Relaxed structures: Fm-3m SrO(100) on Fm-3m LiCl(100)

1 cell of SrO(100) on 1 of LiCl(100), with [01-1] along [011]; the film is strained by −1.3% and −1.3% in the plane and +0.9% along its normal. The learned potential PET-MAD placed the film on the substrate, for up to three pairs of terminations. DFT then relaxed up to 6 Å on each side of the interface, with the rest of the substrate held and the rest of the film rigid, and the same atoms of each slab alone.

The interface (8 Cl, 8 Li, 7 O and 7 Sr atoms), relaxed in r2SCAN+rVV10:
30
Lattice="3.5939 0 0 0 3.5939 0 0 0 50.4" pbc="T T F"
Cl 0.003 3.591 7.124
Li 1.8 1.8 7.301
Li 0.009 0.006 9.665
Cl 1.797 1.794 9.731
Cl 0 0 12.25
Li 1.797 1.797 12.25
Li 0 0 14.791
Cl 1.797 1.797 14.791
Cl 0 0 17.332
Li 1.797 1.797 17.332
Li 0 0 19.874
Cl 1.797 1.797 19.874
Cl 0.006 0.003 22.432
Li 1.8 1.801 22.363
Cl 1.809 1.802 24.926
Li 0.023 0.007 25.348
O 0.025 0.008 27.694
Sr 1.823 1.806 27.745
Sr 0.029 0.01 30.3
O 1.826 1.807 30.307
O 0.031 0.011 32.887
Sr 1.828 1.808 32.887
Sr 0.031 0.011 35.485
O 1.828 1.808 35.485
O 0.031 0.011 38.083
Sr 1.828 1.808 38.083
Sr 0.031 0.012 40.681
O 1.827 1.81 40.677
O 0.03 0.007 43.175
Sr 1.828 1.808 43.253

The strained slab of Fm-3m SrO(100) alone (7 O and 7 Sr atoms), relaxed in r2SCAN+rVV10:
14
Lattice="3.5939 0 0 0 3.5939 0 0 0 28.8" pbc="T T F"
O 0.046 0.017 6.713
Sr 1.843 1.815 6.651
Sr 0.046 0.018 9.216
O 1.843 1.815 9.19
O 0.046 0.018 11.802
Sr 1.843 1.815 11.802
Sr 0.046 0.018 14.4
O 1.843 1.815 14.4
O 0.046 0.018 16.998
Sr 1.843 1.815 16.998
Sr 0.046 0.019 19.595
O 1.842 1.817 19.591
O 0.046 0.015 22.09
Sr 1.843 1.815 22.168
